Relaxed point defects in GaN (P63mc)

Each is one defect in a periodic cell, named by the atoms that it adds and removes. Nearby atoms may have rearranged, and its site needn't be the most stable one. Unless it was free, the lattice is the bulk crystal's, which may come from another functional.

Rh in place of one Ga atom (Ga35N36Rh, charge -4), relaxed in HSE06:
72
Lattice="9.5494 0 0 4.7747 8.27 0 0 0 10.3669" pbc="T T T"
Ga 2.976 1.854 0.036
Ga 6.238 7.507 0.039
Rh 10.053 1.541 0.287
N 3.287 1.845 2.048
N 6.37 1.827 1.962
N 4.779 4.583 1.955
N 7.96 4.581 1.961
N 11.148 4.593 1.977
N 6.4 7.243 2.048
N 9.562 7.333 1.969
N 12.727 7.331 1.973
N 9.455 1.879 2.333
Ga 1.567 0.924 2.381
Ga 4.809 0.901 2.603
Ga 7.936 0.902 2.602
Ga 3.189 3.662 2.586
Ga 6.378 3.658 2.58
Ga 9.545 3.684 2.6
Ga 4.778 6.42 2.585
Ga 7.982 6.396 2.601
Ga 11.147 6.417 2.589
N 1.619 0.899 4.52
N 3.185 3.698 4.543
N 4.751 6.414 4.541
N 4.803 0.889 4.562
N 7.91 0.883 4.587
N 6.369 3.667 4.551
N 9.552 3.727 4.586
N 7.991 6.412 4.559
N 11.135 6.429 4.561
Ga 3.194 1.832 5.109
Ga 9.549 1.833 5.057
Ga 6.372 7.338 5.106
Ga 6.359 1.826 5.225
Ga 4.776 4.589 5.195
Ga 7.959 4.595 5.225
Ga 11.142 4.599 5.212
Ga 9.552 7.342 5.232
Ga 12.723 7.339 5.212
N 9.506 1.848 7.031
N 3.211 1.872 7.032
N 6.341 7.283 7.027
N 4.769 4.584 7.137
N 11.139 4.599 7.146
N 12.715 7.33 7.146
N 6.335 1.838 7.157
N 7.931 4.598 7.155
N 9.527 7.35 7.183
Ga 1.572 0.912 7.566
Ga 4.719 0.936 7.848
Ga 7.963 0.925 7.812
Ga 9.536 3.646 7.815
Ga 3.171 3.659 7.78
Ga 6.358 3.667 7.805
Ga 4.772 6.431 7.778
Ga 7.905 6.449 7.847
Ga 11.128 6.425 7.85
N 1.913 0.714 9.316
N 7.849 0.876 9.674
N 3.194 3.7 9.714
N 6.358 3.673 9.747
N 9.527 3.798 9.673
N 4.75 6.4 9.711
N 4.74 0.956 9.787
N 7.905 6.434 9.781
N 11.139 6.427 9.782
Ga 6.381 1.812 10.356
Ga 11.097 4.528 10.365
Ga 4.769 4.59 10.358
Ga 7.981 4.585 10.356
Ga 9.512 7.364 10.354
Ga 12.761 7.413 10.362

Rh in place of one Ga atom (Ga35N36Rh, charge -3, atomic moments summing to 0.9 μB), loosely relaxed in HSE06:
72
Lattice="9.5494 0 0 4.7747 8.27 0 0 0 10.3669" pbc="T T T"
Ga 6.297 7.45 0.012
Rh 9.587 1.535 0.503
N 3.205 1.828 1.932
N 6.357 1.83 1.93
N 4.779 4.579 1.946
N 7.957 4.605 1.948
N 11.15 4.604 1.947
N 9.554 7.343 1.95
N 6.393 7.294 1.985
N 12.718 7.302 1.97
Ga 1.588 0.898 2.524
Ga 7.966 0.898 2.528
N 9.546 1.917 2.54
Ga 4.781 0.915 2.563
Ga 3.174 3.661 2.561
Ga 6.384 3.662 2.563
Ga 9.553 3.751 2.614
Ga 4.778 6.426 2.573
Ga 7.969 6.421 2.588
Ga 11.142 6.422 2.584
N 1.653 0.889 4.55
N 4.784 0.913 4.526
N 3.189 3.679 4.524
N 6.377 3.677 4.526
N 4.781 6.425 4.533
N 7.975 6.435 4.546
N 11.141 6.436 4.544
N 7.913 0.887 4.55
N 9.558 3.768 4.596
Ga 9.557 1.848 5.003
Ga 3.197 1.833 5.167
Ga 6.37 1.832 5.17
Ga 4.782 4.59 5.168
Ga 7.959 4.611 5.208
Ga 11.155 4.612 5.207
Ga 12.733 7.35 5.175
Ga 6.379 7.35 5.17
Ga 9.557 7.353 5.195
N 9.55 1.853 7.027
N 3.206 1.852 7.103
N 6.35 1.85 7.107
N 4.778 4.588 7.119
N 7.938 4.608 7.137
N 11.165 4.606 7.137
N 6.363 7.331 7.104
N 12.739 7.33 7.109
N 9.551 7.35 7.15
Ga 1.571 0.934 7.719
Ga 7.984 0.933 7.728
Ga 4.776 0.928 7.793
Ga 3.185 3.673 7.776
Ga 6.37 3.673 7.777
Ga 9.55 3.658 7.79
Ga 4.778 6.431 7.766
Ga 7.943 6.439 7.82
Ga 11.156 6.436 7.818
N 1.71 0.872 9.574
N 7.871 0.875 9.588
N 9.55 3.851 9.645
N 4.784 0.941 9.735
N 3.194 3.686 9.722
N 6.369 3.685 9.723
N 4.779 6.409 9.705
N 7.926 6.464 9.756
N 11.178 6.456 9.755
Ga 3.135 1.831 10.326
Ga 6.431 1.829 10.325
Ga 7.996 4.593 10.34
Ga 11.11 4.584 10.339
Ga 9.552 7.354 10.341
Ga 4.781 4.594 10.352
Ga 12.801 7.438 10.365
